Relaxed structures from a DFT study of an adlayer of OH on Si-terminated hexagonal MoSi2(10-11)

They can include metastable forms and reference structures, such as a clean host or a free molecule. Learned potentials proposed many of the starting structures, and made any amorphous part.

A slab (H8Mo18O8Si42), relaxed in rev-vdW-DF2 with the first 27 atoms held:
76
Lattice="10.3614 0 0 -1.1248 10.3002 0 0 0 22.5" pbc="T T F"
Si 4.466 0.665 6
Si 9.451 2.389 6.018
Si 7.545 4.098 6
Si 2.169 5.822 6.018
Si 0.262 7.532 6
Si 5.248 9.255 6.018
Si 1.502 1.751 6.596
Si 4.58 5.184 6.596
Si 7.659 8.617 6.596
Si 7.383 1.099 7.139
Mo 5.476 2.832 7.148
Si 0.1 4.532 7.139
Mo 8.555 6.265 7.148
Si 3.179 7.965 7.139
Mo 1.273 9.699 7.148
Mo 9.818 0.487 7.717
Mo 2.536 3.92 7.717
Mo 5.614 7.354 7.717
Si 3.408 1.566 8.296
Mo 8.417 3.292 8.287
Si 6.487 4.999 8.296
Mo 1.134 6.726 8.287
Si -0.796 8.433 8.296
Mo 4.213 10.159 8.287
Si 0.491 2.657 8.839
Si 3.57 6.09 8.839
Si 6.649 9.524 8.839
Si 1.389 0.369 9.333
Si 6.351 2.135 9.415
Si 4.458 3.807 9.369
Si 9.421 5.53 9.437
Si 7.539 7.226 9.392
Si 2.169 8.972 9.408
Si 8.752 1.477 10.046
Si 1.467 4.914 10.064
Si 4.547 8.345 10.064
Mo 2.345 2.559 10.458
Mo 5.441 5.976 10.481
Si 0.088 7.632 10.529
Si 4.229 0.814 10.618
Si 7.346 4.238 10.627
Mo 8.469 9.381 10.599
Mo 6.685 0.229 11.08
Mo 9.822 3.61 11.137
Mo 2.531 7.066 11.148
Mo 1.015 9.891 11.539
Mo 5.218 3.063 11.609
Mo 8.387 6.513 11.634
Si 0.281 1.251 11.748
Si 3.241 4.67 11.812
Si 6.373 8.149 11.777
Si 7.561 2.431 12.404
Si 3.4 9.362 12.401
Si 0.367 5.815 12.457
Si 8.542 0.133 12.705
Si 1.436 3.339 12.808
Si 4.481 6.937 12.809
Si -0.584 8.399 12.836
Si 5.816 5.06 12.897
Si 2.616 1.31 13.325
O 4.207 2.051 13.427
O 7.369 5.566 13.495
H 4.828 1.434 13.879
H 7.846 4.789 13.886
O 7.812 2.904 14.032
O 3.788 9.696 14.022
O 0.521 6.048 14.145
O 8.607 0.002 14.351
H 8.404 2.317 14.543
H 1.389 5.791 14.508
O -0.788 8.652 14.526
H 3.001 9.758 14.608
H 8.197 9.7 14.688
O 2.516 0.735 14.912
H 1.799 0.078 15.007
H -0.793 7.793 14.994

A slab (H10Mo18O10Si42), relaxed in rev-vdW-DF2 with the first 27 atoms held:
80
Lattice="10.3614 0 0 -1.1248 10.3002 0 0 0 22.5" pbc="T T F"
Si 4.466 0.665 6
Si 9.451 2.389 6.018
Si 7.545 4.098 6
Si 2.169 5.822 6.018
Si 0.262 7.532 6
Si 5.248 9.255 6.018
Si 1.502 1.751 6.596
Si 4.58 5.184 6.596
Si 7.659 8.617 6.596
Si 7.383 1.099 7.139
Mo 5.476 2.832 7.148
Si 0.1 4.532 7.139
Mo 8.555 6.265 7.148
Si 3.179 7.965 7.139
Mo 1.273 9.699 7.148
Mo 9.818 0.487 7.717
Mo 2.536 3.92 7.717
Mo 5.614 7.354 7.717
Si 3.408 1.566 8.296
Mo 8.417 3.292 8.287
Si 6.487 4.999 8.296
Mo 1.134 6.726 8.287
Si -0.796 8.433 8.296
Mo 4.213 10.159 8.287
Si 0.491 2.657 8.839
Si 3.57 6.09 8.839
Si 6.649 9.524 8.839
Si 1.389 0.377 9.351
Si 6.368 2.113 9.391
Si 4.469 3.798 9.36
Si 9.439 5.542 9.43
Si 7.55 7.234 9.373
Si 2.163 8.963 9.399
Si 1.457 4.897 10.037
Si 4.56 8.291 9.987
Si 8.767 1.47 10.05
Mo 2.329 2.548 10.497
Si 0.107 7.643 10.524
Si 4.232 0.816 10.59
Si 7.343 4.261 10.555
Mo 5.436 5.94 10.596
Mo 8.486 9.388 10.585
Mo 6.691 0.201 11.072
Mo 9.745 3.624 11.176
Mo 2.524 7.018 11.156
Mo 5.263 2.979 11.577
Mo 8.391 6.527 11.612
Mo 1.067 9.869 11.57
Si 3.335 4.654 11.702
Si 6.403 8.148 11.731
Si 0.3 1.212 11.783
Si 7.638 2.405 12.205
Si 3.509 9.214 12.179
Si 0.329 5.836 12.499
Si 1.355 3.443 12.662
Si 8.542 0.167 12.758
Si 4.477 6.999 12.796
Si -0.598 8.438 12.815
Si 5.934 4.747 13.097
O 7.417 5.583 13.432
O 4.209 2.022 13.456
Si 3.197 0.624 13.605
O 3.447 9.779 14.018
H 8.04 5.16 14.056
H 4.277 2.657 14.204
O 0.375 5.744 14.232
O 1.489 3.24 14.325
H 4.285 10.199 14.32
O 7.245 10.046 14.355
O 4.399 6.939 14.49
O -0.797 8.585 14.522
O 5.314 4.44 14.624
H 1.089 4.038 14.749
H 0.122 6.577 14.68
H 7.957 9.451 14.699
H 3.9 7.691 14.862
H -0.172 9.26 14.871
O 2.482 0.747 15.101
H 4.972 5.244 15.076
H 1.95 1.573 15.159

A slab (H10Mo18O10Si42), relaxed in rev-vdW-DF2 with the first 27 atoms held:
80
Lattice="10.3614 0 0 -1.1248 10.3002 0 0 0 22.5" pbc="T T F"
Si 4.466 0.665 6
Si 9.451 2.389 6.018
Si 7.545 4.098 6
Si 2.169 5.822 6.018
Si 0.262 7.532 6
Si 5.248 9.255 6.018
Si 1.502 1.751 6.596
Si 4.58 5.184 6.596
Si 7.659 8.617 6.596
Si 7.383 1.099 7.139
Mo 5.476 2.832 7.148
Si 0.1 4.532 7.139
Mo 8.555 6.265 7.148
Si 3.179 7.965 7.139
Mo 1.273 9.699 7.148
Mo 9.818 0.487 7.717
Mo 2.536 3.92 7.717
Mo 5.614 7.354 7.717
Si 3.408 1.566 8.296
Mo 8.417 3.292 8.287
Si 6.487 4.999 8.296
Mo 1.134 6.726 8.287
Si -0.796 8.433 8.296
Mo 4.213 10.159 8.287
Si 0.491 2.657 8.839
Si 3.57 6.09 8.839
Si 6.649 9.524 8.839
Si 1.389 0.359 9.349
Si 6.359 2.106 9.399
Si 4.47 3.8 9.357
Si 9.446 5.531 9.403
Si 7.554 7.224 9.357
Si 2.157 8.982 9.401
Si 8.751 1.462 10.028
Si 1.475 4.898 10.04
Si 4.55 8.321 10.023
Mo 2.361 2.525 10.481
Si 4.258 0.767 10.591
Si 7.35 4.187 10.586
Mo 5.428 5.932 10.609
Si 0.06 7.634 10.575
Mo 8.511 9.369 10.605
Mo 6.724 0.197 11.089
Mo 9.823 3.624 11.107
Mo 2.519 7.072 11.073
Mo 5.255 2.988 11.551
Mo 8.345 6.417 11.564
Mo 1.044 9.911 11.58
Si 0.249 1.286 11.749
Si 6.402 8.125 11.735
Si 3.276 4.664 11.758
Si 7.608 2.429 12.381
Si 0.375 5.884 12.374
Si 3.41 9.301 12.366
Si 8.63 0.177 12.739
Si 4.389 7.031 12.738
Si 1.4 3.472 12.813
Si 2.721 1.592 12.89
Si 5.894 4.779 13.039
Si 8.992 8.201 13.045
O 0.121 8.953 13.425
O 4.262 2.083 13.542
O 7.405 5.497 13.475
H 4.729 1.268 13.88
H 7.947 4.798 13.927
H 0.683 8.329 13.942
O 7.872 2.882 14.011
O 0.657 6.276 14.023
O 3.6 9.777 14.008
H 1.566 6.068 14.311
O 8.553 0.207 14.409
O 4.313 7.049 14.414
H 4.145 9.171 14.549
H 8.283 2.185 14.566
H 4.705 3.806 14.636
O 5.256 4.618 14.601
O 8.379 8.066 14.618
H 7.787 7.289 14.678
H 4.607 6.202 14.84
H 7.731 9.675 14.854

A slab (H10Mo18O10Si42), relaxed in rev-vdW-DF2 with the first 27 atoms held:
80
Lattice="10.3614 0 0 -1.1248 10.3002 0 0 0 22.5" pbc="T T F"
Si 4.466 0.665 6
Si 9.451 2.389 6.018
Si 7.545 4.098 6
Si 2.169 5.822 6.018
Si 0.262 7.532 6
Si 5.248 9.255 6.018
Si 1.502 1.751 6.596
Si 4.58 5.184 6.596
Si 7.659 8.617 6.596
Si 7.383 1.099 7.139
Mo 5.476 2.832 7.148
Si 0.1 4.532 7.139
Mo 8.555 6.265 7.148
Si 3.179 7.965 7.139
Mo 1.273 9.699 7.148
Mo 9.818 0.487 7.717
Mo 2.536 3.92 7.717
Mo 5.614 7.354 7.717
Si 3.408 1.566 8.296
Mo 8.417 3.292 8.287
Si 6.487 4.999 8.296
Mo 1.134 6.726 8.287
Si -0.796 8.433 8.296
Mo 4.213 10.159 8.287
Si 0.491 2.657 8.839
Si 3.57 6.09 8.839
Si 6.649 9.524 8.839
Si 4.47 3.794 9.349
Si 1.387 0.373 9.357
Si 6.362 2.125 9.414
Si 9.425 5.556 9.431
Si 7.542 7.234 9.394
Si 2.169 8.979 9.411
Si 8.76 1.476 10.045
Si 1.449 4.904 10.039
Si 4.574 8.297 10.014
Mo 2.343 2.558 10.5
Mo 5.461 5.938 10.457
Si 0.106 7.652 10.537
Si 4.237 0.822 10.62
Si 7.351 4.235 10.618
Mo 8.48 9.389 10.598
Mo 6.694 0.191 11.082
Mo 9.783 3.631 11.12
Mo 2.54 7.037 11.149
Mo 5.238 3.062 11.593
Mo 8.392 6.521 11.633
Mo 1.051 9.884 11.588
Si 0.306 1.252 11.742
Si 3.327 4.694 11.72
Si 6.334 8.082 11.797
Si 3.555 9.19 12.223
Si 7.558 2.442 12.409
Si 0.385 5.88 12.466
Si 8.548 0.122 12.692
Si 1.334 3.44 12.666
Si 5.766 5.151 12.876
Si -0.605 8.419 12.852
Si 4.165 6.811 13.137
O 4.253 1.986 13.414
O 7.341 5.594 13.508
Si 3.212 0.6 13.642
H 7.782 4.781 13.868
O 3.432 9.753 14.022
O 7.76 2.882 14.058
H 4.739 2.211 14.232
O 0.632 5.893 14.182
O 8.619 0.038 14.344
O 1.379 3.188 14.328
H 1.45 6.376 14.436
O -0.933 8.531 14.527
H 8.363 2.292 14.553
H 3.253 8.954 14.592
H 1.018 4.008 14.74
O 3.393 7.133 14.673
H 8.223 9.742 14.674
H 9.084 7.685 14.871
O 2.64 0.818 15.174
H 2.016 1.574 15.215
H 3.839 6.726 15.439

A slab (H12Mo18O12Si42), relaxed in rev-vdW-DF2 with the first 27 atoms held:
84
Lattice="10.3614 0 0 -1.1248 10.3002 0 0 0 22.5" pbc="T T F"
Si 4.466 0.665 6
Si 9.451 2.389 6.018
Si 7.545 4.098 6
Si 2.169 5.822 6.018
Si 0.262 7.532 6
Si 5.248 9.255 6.018
Si 1.502 1.751 6.596
Si 4.58 5.184 6.596
Si 7.659 8.617 6.596
Si 7.383 1.099 7.139
Mo 5.476 2.832 7.148
Si 0.1 4.532 7.139
Mo 8.555 6.265 7.148
Si 3.179 7.965 7.139
Mo 1.273 9.699 7.148
Mo 9.818 0.487 7.717
Mo 2.536 3.92 7.717
Mo 5.614 7.354 7.717
Si 3.408 1.566 8.296
Mo 8.417 3.292 8.287
Si 6.487 4.999 8.296
Mo 1.134 6.726 8.287
Si -0.796 8.433 8.296
Mo 4.213 10.159 8.287
Si 0.491 2.657 8.839
Si 3.57 6.09 8.839
Si 6.649 9.524 8.839
Si 1.395 0.361 9.345
Si 4.474 3.795 9.345
Si 7.553 7.228 9.345
Si 6.365 2.105 9.395
Si 9.444 5.538 9.395
Si 2.161 8.971 9.395
Si 8.753 1.451 10.016
Si 1.47 4.884 10.016
Si 4.549 8.318 10.016
Si 4.267 0.752 10.58
Mo 2.349 2.495 10.596
Si 7.346 4.186 10.58
Mo 5.428 5.928 10.595
Si 0.063 7.619 10.58
Mo 8.506 9.361 10.595
Mo 6.729 0.195 11.086
Mo 9.808 3.628 11.086
Mo 2.526 7.061 11.087
Mo 5.256 2.986 11.545
Mo 8.335 6.419 11.544
Mo 1.053 9.852 11.544
Si 0.246 1.26 11.716
Si 3.325 4.694 11.716
Si 6.404 8.127 11.716
Si 7.615 2.44 12.378
Si 0.332 5.873 12.378
Si 3.412 9.308 12.378
Si 8.643 0.183 12.735
Si 1.36 3.616 12.735
Si 4.44 7.05 12.735
Si 2.801 1.344 13.037
Si 5.878 4.778 13.037
Si 8.958 8.211 13.037
O 4.315 2.062 13.467
O 7.392 5.496 13.467
O 0.111 8.928 13.467
H 4.86 1.367 13.919
H 7.937 4.801 13.92
H 0.654 8.232 13.921
O 7.846 2.872 14.018
O 0.563 6.304 14.019
O 3.646 9.739 14.018
O 8.647 0.253 14.411
O 1.364 3.684 14.411
O 4.445 7.12 14.411
H 1.567 0.416 14.643
O 2.154 1.199 14.597
H 8.271 2.178 14.567
H 4.643 3.854 14.644
O 5.231 4.635 14.598
H 0.991 5.611 14.567
H 7.722 7.287 14.644
O 8.31 8.068 14.598
H 4.071 9.046 14.566
H 1.551 2.816 14.851
H 4.632 6.252 14.852
H 7.711 9.685 14.852

A slab (H12Mo18O12Si42), relaxed in rev-vdW-DF2 with the first 27 atoms held:
84
Lattice="10.3614 0 0 -1.1248 10.3002 0 0 0 22.5" pbc="T T F"
Si 4.466 0.665 6
Si 9.451 2.389 6.018
Si 7.545 4.098 6
Si 2.169 5.822 6.018
Si 0.262 7.532 6
Si 5.248 9.255 6.018
Si 1.502 1.751 6.596
Si 4.58 5.184 6.596
Si 7.659 8.617 6.596
Si 7.383 1.099 7.139
Mo 5.476 2.832 7.148
Si 0.1 4.532 7.139
Mo 8.555 6.265 7.148
Si 3.179 7.965 7.139
Mo 1.273 9.699 7.148
Mo 9.818 0.487 7.717
Mo 2.536 3.92 7.717
Mo 5.614 7.354 7.717
Si 3.408 1.566 8.296
Mo 8.417 3.292 8.287
Si 6.487 4.999 8.296
Mo 1.134 6.726 8.287
Si -0.796 8.433 8.296
Mo 4.213 10.159 8.287
Si 0.491 2.657 8.839
Si 3.57 6.09 8.839
Si 6.649 9.524 8.839
Si 1.379 0.384 9.343
Si 4.477 3.799 9.343
Si 6.373 2.114 9.415
Si 9.427 5.539 9.437
Si 7.554 7.215 9.362
Si 2.163 8.969 9.402
Si 1.441 4.903 10.046
Si 4.569 8.306 10.028
Si 8.76 1.508 10.113
Mo 2.348 2.564 10.487
Mo 5.47 5.963 10.465
Si 0.149 7.643 10.523
Si 4.228 0.845 10.585
Si 7.332 4.198 10.596
Mo 8.468 9.343 10.601
Mo 6.694 0.194 11.069
Mo 9.757 3.694 11.201
Mo 2.593 7.027 11.198
Mo 1.029 9.882 11.543
Mo 5.237 3.056 11.606
Mo 8.413 6.525 11.595
Si 3.324 4.666 11.686
Si 6.365 8.103 11.741
Si 0.236 1.174 11.87
Si 3.455 9.262 12.157
Si 0.421 5.938 12.507
Si 8.569 0.157 12.727
Si 1.356 3.434 12.652
Si -0.618 8.463 12.801
Si 7.136 2.187 12.911
Si 5.749 5.102 12.879
O 8.569 3.238 13.153
Si 4.172 6.776 13.268
O 7.352 5.606 13.423
O 5.624 7.913 13.429
O 4.116 1.967 13.527
Si 3.135 0.563 13.595
H 7.899 4.803 13.627
H 9.205 2.865 13.806
H 5.85 8.671 14.04
O 3.383 9.747 14.011
H 4.856 1.961 14.193
O 0.618 6.032 14.239
O 1.166 3.215 14.306
O 7.164 9.883 14.322
O 6.688 1.959 14.537
O -0.85 8.649 14.516
H 3.215 8.891 14.522
H 0.764 5.151 14.649
H 1.629 2.458 14.749
H 2.492 6.831 14.738
O 3.412 7.191 14.744
H 7.959 9.4 14.683
H 7.045 1.133 14.924
H -0.756 7.768 14.937
O 2.333 0.779 15.057
H 1.61 0.125 15.155

A slab (H12Mo18O12Si42), relaxed in rev-vdW-DF2 with the first 27 atoms held:
84
Lattice="10.3614 0 0 -1.1248 10.3002 0 0 0 22.5" pbc="T T F"
Si 4.466 0.665 6
Si 9.451 2.389 6.018
Si 7.545 4.098 6
Si 2.169 5.822 6.018
Si 0.262 7.532 6
Si 5.248 9.255 6.018
Si 1.502 1.751 6.596
Si 4.58 5.184 6.596
Si 7.659 8.617 6.596
Si 7.383 1.099 7.139
Mo 5.476 2.832 7.148
Si 0.1 4.532 7.139
Mo 8.555 6.265 7.148
Si 3.179 7.965 7.139
Mo 1.273 9.699 7.148
Mo 9.818 0.487 7.717
Mo 2.536 3.92 7.717
Mo 5.614 7.354 7.717
Si 3.408 1.566 8.296
Mo 8.417 3.292 8.287
Si 6.487 4.999 8.296
Mo 1.134 6.726 8.287
Si -0.796 8.433 8.296
Mo 4.213 10.159 8.287
Si 0.491 2.657 8.839
Si 3.57 6.09 8.839
Si 6.649 9.524 8.839
Si 4.474 3.792 9.344
Si 7.554 7.233 9.345
Si 1.39 0.365 9.376
Si 6.372 2.102 9.402
Si 9.45 5.55 9.395
Si 2.158 8.98 9.413
Si 8.763 1.459 10.034
Si 1.459 4.893 10.022
Si 4.564 8.298 9.978
Mo 2.325 2.537 10.511
Si 4.241 0.817 10.599
Si 7.333 4.197 10.58
Mo 5.432 5.935 10.564
Si 0.079 7.636 10.611
Mo 8.524 9.371 10.595
Mo 6.732 0.186 11.105
Mo 9.773 3.636 11.092
Mo 2.536 7.04 11.1
Mo 8.337 6.421 11.542
Mo 5.261 3.008 11.555
Mo 1.097 9.886 11.637
Si 0.31 1.286 11.728
Si 3.32 4.657 11.695
Si 6.382 8.103 11.72
Si 3.542 9.208 12.176
Si 7.624 2.457 12.379
Si 0.322 5.822 12.387
Si 8.667 0.165 12.721
Si 1.325 3.523 12.682
Si 4.423 6.971 12.786
Si 8.915 8.221 13.049
Si 5.877 4.783 13.098
Si 3.335 0.763 13.544
O 4.321 2.135 13.498
O 7.399 5.513 13.456
O 0.099 8.878 13.506
H 0.61 8.118 13.896
O 0.576 6.266 14.035
O 3.513 9.871 14.035
O 7.839 2.656 14.091
H 7.444 6.235 14.137
H 4.403 2.814 14.217
O 1.35 3.384 14.339
H 8.331 3.473 14.298
H 4.379 10.278 14.265
O 8.704 0.181 14.416
H 1.15 5.658 14.54
O 4.323 6.963 14.493
O 8.178 7.919 14.536
O 5.189 4.465 14.607
H 8.446 1.106 14.68
H 1.759 2.58 14.747
H 3.916 7.779 14.841
H 1.746 0.356 15.046
O 2.5 0.977 14.988
H 4.788 5.253 15.037
H 7.892 8.736 15.001

A slab (H12Mo18O12Si42), relaxed in rev-vdW-DF2 with the first 27 atoms held:
84
Lattice="10.3614 0 0 -1.1248 10.3002 0 0 0 22.5" pbc="T T F"
Si 4.466 0.665 6
Si 9.451 2.389 6.018
Si 7.545 4.098 6
Si 2.169 5.822 6.018
Si 0.262 7.532 6
Si 5.248 9.255 6.018
Si 1.502 1.751 6.596
Si 4.58 5.184 6.596
Si 7.659 8.617 6.596
Si 7.383 1.099 7.139
Mo 5.476 2.832 7.148
Si 0.1 4.532 7.139
Mo 8.555 6.265 7.148
Si 3.179 7.965 7.139
Mo 1.273 9.699 7.148
Mo 9.818 0.487 7.717
Mo 2.536 3.92 7.717
Mo 5.614 7.354 7.717
Si 3.408 1.566 8.296
Mo 8.417 3.292 8.287
Si 6.487 4.999 8.296
Mo 1.134 6.726 8.287
Si -0.796 8.433 8.296
Mo 4.213 10.159 8.287
Si 0.491 2.657 8.839
Si 3.57 6.09 8.839
Si 6.649 9.524 8.839
Si 1.381 0.384 9.34
Si 4.477 3.798 9.345
Si 6.374 2.113 9.414
Si 9.432 5.539 9.435
Si 7.557 7.212 9.355
Si 2.162 8.965 9.402
Si 1.446 4.901 10.046
Si 4.564 8.306 10.027
Si 8.761 1.508 10.11
Mo 2.344 2.562 10.492
Mo 5.473 5.961 10.466
Si 0.156 7.643 10.533
Si 4.228 0.844 10.586
Si 7.334 4.197 10.591
Mo 8.461 9.341 10.597
Mo 6.693 0.199 11.068
Mo 9.759 3.693 11.199
Mo 2.606 7.024 11.211
Mo 1.034 9.878 11.539
Mo 5.241 3.052 11.605
Mo 8.419 6.525 11.582
Si 3.318 4.646 11.705
Si 6.378 8.111 11.711
Si 0.249 1.184 11.853
Si 3.459 9.256 12.163
Si 0.411 5.963 12.491
Si 8.584 0.178 12.721
Si 1.34 3.48 12.696
Si -0.645 8.487 12.784
Si 7.149 2.199 12.913
Si 5.772 5.092 12.873
O 8.581 3.248 13.156
Si 4.207 6.77 13.235
O 7.367 5.608 13.418
O 5.687 7.917 13.394
O 4.106 1.951 13.545
Si 3.127 0.547 13.598
H 7.924 4.812 13.621
H 9.224 2.905 13.82
H 5.899 8.696 13.986
O 3.38 9.737 14.034
H 4.855 1.939 14.2
O 0.521 6.166 14.191
O 1.11 3.119 14.302
O 7.162 9.9 14.317
O 6.694 1.965 14.537
H 1.442 6.237 14.515
O -0.874 8.671 14.5
H 3.183 8.908 14.555
H 1.582 2.354 14.716
H 7.951 9.404 14.678
O 3.464 7.124 14.759
H 7.067 1.143 14.92
H -0.67 7.792 14.892
H 1.577 0.06 15.11
O 2.31 0.712 15.059
H 3.939 6.784 15.54

A slab (H14Mo18O14Si42), relaxed in rev-vdW-DF2 with the first 27 atoms held:
88
Lattice="10.3614 0 0 -1.1248 10.3002 0 0 0 22.5" pbc="T T F"
Si 4.466 0.665 6
Si 9.451 2.389 6.018
Si 7.545 4.098 6
Si 2.169 5.822 6.018
Si 0.262 7.532 6
Si 5.248 9.255 6.018
Si 1.502 1.751 6.596
Si 4.58 5.184 6.596
Si 7.659 8.617 6.596
Si 7.383 1.099 7.139
Mo 5.476 2.832 7.148
Si 0.1 4.532 7.139
Mo 8.555 6.265 7.148
Si 3.179 7.965 7.139
Mo 1.273 9.699 7.148
Mo 9.818 0.487 7.717
Mo 2.536 3.92 7.717
Mo 5.614 7.354 7.717
Si 3.408 1.566 8.296
Mo 8.417 3.292 8.287
Si 6.487 4.999 8.296
Mo 1.134 6.726 8.287
Si -0.796 8.433 8.296
Mo 4.213 10.159 8.287
Si 0.491 2.657 8.839
Si 3.57 6.09 8.839
Si 6.649 9.524 8.839
Si 1.384 0.358 9.342
Si 4.478 3.798 9.342
Si 7.56 7.23 9.325
Si 6.37 2.097 9.411
Si 9.438 5.53 9.399
Si 2.175 8.985 9.392
Si 1.458 4.879 9.998
Si 8.739 1.489 10.079
Si 4.571 8.331 10.068
Si 4.28 0.79 10.547
Si 0.075 7.645 10.546
Mo 2.35 2.492 10.558
Si 7.329 4.175 10.568
Mo 5.399 5.946 10.617
Mo 8.528 9.36 10.566
Mo 6.744 0.176 11.105
Mo 2.526 7.087 11.074
Mo 9.792 3.673 11.157
Mo 8.343 6.434 11.52
Mo 1.056 9.875 11.537
Mo 5.255 3.031 11.571
Si 0.233 1.222 11.748
Si 3.274 4.667 11.692
Si 6.426 8.113 11.762
Si 0.443 5.953 12.34
Si 3.39 9.373 12.327
Si 1.387 3.585 12.731
Si 8.689 0.164 12.765
Si 7.166 2.171 12.871
Si 4.168 6.87 12.906
Si 9.002 8.192 13.015
Si 2.828 1.332 13.055
O 8.632 3.192 13.117
Si 5.894 4.842 13.098
O 4.254 2.17 13.399
O 7.489 5.495 13.379
H 8.086 4.709 13.543
O 5.584 7.828 13.464
O 0.135 8.938 13.471
H 9.276 2.854 13.784
H 0.675 8.235 13.91
H 5.233 8.659 13.919
O 0.8 6.288 14.03
O 3.798 9.606 14.012
H 4.906 1.91 14.109
O 0.938 3.445 14.354
H 2.561 6.384 14.367
O 3.533 6.583 14.442
O 8.62 0.046 14.458
O 6.694 1.942 14.473
O 2.243 1.141 14.64
H 7.822 7.162 14.599
O 8.431 7.933 14.597
H 1.607 0.395 14.654
O 5.4 4.727 14.674
H 0.413 5.652 14.666
H 3.169 9.225 14.656
H 1.358 2.672 14.814
H 7.765 9.464 14.833
H 7.151 1.174 14.882
H 4.618 5.264 14.936

A slab (H14Mo18O14Si42), relaxed in rev-vdW-DF2 with the first 27 atoms held:
88
Lattice="10.3614 0 0 -1.1248 10.3002 0 0 0 22.5" pbc="T T F"
Si 4.466 0.665 6
Si 9.451 2.389 6.018
Si 7.545 4.098 6
Si 2.169 5.822 6.018
Si 0.262 7.532 6
Si 5.248 9.255 6.018
Si 1.502 1.751 6.596
Si 4.58 5.184 6.596
Si 7.659 8.617 6.596
Si 7.383 1.099 7.139
Mo 5.476 2.832 7.148
Si 0.1 4.532 7.139
Mo 8.555 6.265 7.148
Si 3.179 7.965 7.139
Mo 1.273 9.699 7.148
Mo 9.818 0.487 7.717
Mo 2.536 3.92 7.717
Mo 5.614 7.354 7.717
Si 3.408 1.566 8.296
Mo 8.417 3.292 8.287
Si 6.487 4.999 8.296
Mo 1.134 6.726 8.287
Si -0.796 8.433 8.296
Mo 4.213 10.159 8.287
Si 0.491 2.657 8.839
Si 3.57 6.09 8.839
Si 6.649 9.524 8.839
Si 1.381 0.354 9.345
Si 4.486 3.802 9.316
Si 7.555 7.241 9.346
Si 6.368 2.093 9.406
Si 9.436 5.547 9.407
Si 2.173 8.966 9.407
Si 1.455 4.895 10.008
Si 8.742 1.487 10.074
Si 4.56 8.32 10.097
Si 4.278 0.806 10.535
Si 7.347 4.163 10.541
Mo 5.451 5.95 10.502
Mo 2.341 2.5 10.562
Si 0.098 7.642 10.576
Mo 8.537 9.368 10.562
Mo 6.747 0.165 11.117
Mo 9.788 3.688 11.157
Mo 2.556 7.08 11.188
Mo 8.336 6.458 11.543
Mo 1.055 9.893 11.543
Mo 5.249 3.04 11.551
Si 3.311 4.7 11.639
Si 0.226 1.244 11.745
Si 6.306 8.042 11.836
Si 3.406 9.439 12.314
Si 0.396 5.961 12.405
Si 1.414 3.628 12.708
Si 5.936 5.026 12.738
Si 8.677 0.165 12.761
Si 7.16 2.195 12.85
Si 2.822 1.374 13.04
Si 8.965 8.234 13.032
O 8.611 3.229 13.118
O 4.233 2.248 13.441
Si 3.814 6.897 13.366
O 7.404 5.514 13.49
O 0.103 8.992 13.478
H 7.983 4.706 13.62
O 5.375 7.777 13.571
H 9.246 2.87 13.781
H 0.664 8.364 13.981
H 5.13 8.673 13.963
O 3.792 9.74 13.994
H 4.915 1.869 14.066
O 4.78 5.462 14.077
O 0.545 6.197 14.131
H 4.241 4.689 14.347
O 1.017 3.511 14.359
O 8.61 0.122 14.462
O 6.671 2.018 14.465
H 1.574 0.442 14.63
O 2.211 1.187 14.623
H 0.528 5.346 14.626
H 7.813 7.211 14.645
O 8.382 8.009 14.613
H 3.203 9.267 14.621
H 2.068 6.86 14.696
H 1.386 2.696 14.797
O 3.001 7.197 14.798
H 7.131 1.257 14.888
H 7.733 9.542 14.854

A slab (H14Mo18O14Si42), relaxed in rev-vdW-DF2 with the first 27 atoms held:
88
Lattice="10.3614 0 0 -1.1248 10.3002 0 0 0 22.5" pbc="T T F"
Si 4.466 0.665 6
Si 9.451 2.389 6.018
Si 7.545 4.098 6
Si 2.169 5.822 6.018
Si 0.262 7.532 6
Si 5.248 9.255 6.018
Si 1.502 1.751 6.596
Si 4.58 5.184 6.596
Si 7.659 8.617 6.596
Si 7.383 1.099 7.139
Mo 5.476 2.832 7.148
Si 0.1 4.532 7.139
Mo 8.555 6.265 7.148
Si 3.179 7.965 7.139
Mo 1.273 9.699 7.148
Mo 9.818 0.487 7.717
Mo 2.536 3.92 7.717
Mo 5.614 7.354 7.717
Si 3.408 1.566 8.296
Mo 8.417 3.292 8.287
Si 6.487 4.999 8.296
Mo 1.134 6.726 8.287
Si -0.796 8.433 8.296
Mo 4.213 10.159 8.287
Si 0.491 2.657 8.839
Si 3.57 6.09 8.839
Si 6.649 9.524 8.839
Si 1.402 0.368 9.337
Si 4.489 3.781 9.315
Si 7.557 7.236 9.309
Si 6.381 2.093 9.402
Si 9.434 5.531 9.407
Si 2.157 8.963 9.403
Si 4.537 8.329 10.019
Si 8.762 1.463 10.087
Si 1.438 4.938 10.115
Mo 8.54 9.389 10.446
Si 4.287 0.768 10.568
Mo 2.355 2.513 10.586
Si 7.353 4.223 10.559
Mo 5.414 5.935 10.587
Si 0.037 7.622 10.561
Mo 6.77 0.195 11.158
Mo 9.839 3.633 11.15
Mo 2.49 7.132 11.159
Mo 5.257 2.987 11.526
Mo 1.061 9.871 11.533
Si 3.391 4.679 11.636
Mo 8.293 6.514 11.558
Si 6.371 8.133 11.715
Si 0.153 1.144 11.78
Si 7.6 2.473 12.331
Si 3.503 9.412 12.402
Si -0.177 5.643 12.794
Si 4.455 7.099 12.755
Si 8.779 8.525 12.846
Si 1.227 3.412 12.916
Si 5.933 4.731 13.035
Si 2.798 1.357 13.054
O 1.281 6.615 13.092
O 2.617 4.534 13.298
Si 7.156 10.154 13.271
O 7.324 5.614 13.408
H 0.988 7.519 13.414
O 9.74 0.941 13.492
O 4.319 2.099 13.462
O 0.046 8.915 13.492
H 2.344 5.434 13.653
H 4.871 1.389 13.879
H 9.519 1.813 13.927
O 7.94 2.756 14.007
H 7.962 5.266 14.082
H 0.156 9.69 14.113
O 3.785 9.791 14.094
O 4.116 6.883 14.377
O 0.816 3.095 14.536
O -0.583 5.376 14.478
O 2.232 0.893 14.593
H 7.499 2.104 14.6
H 4.691 3.815 14.619
O 5.333 4.556 14.609
H 3.126 9.436 14.72
O 7.579 0.095 14.785
H 0.182 3.787 14.85
H 4.544 6.087 14.786
H 5.523 10.065 14.757
H 1.709 1.604 15.034
H -0.439 6.141 15.064
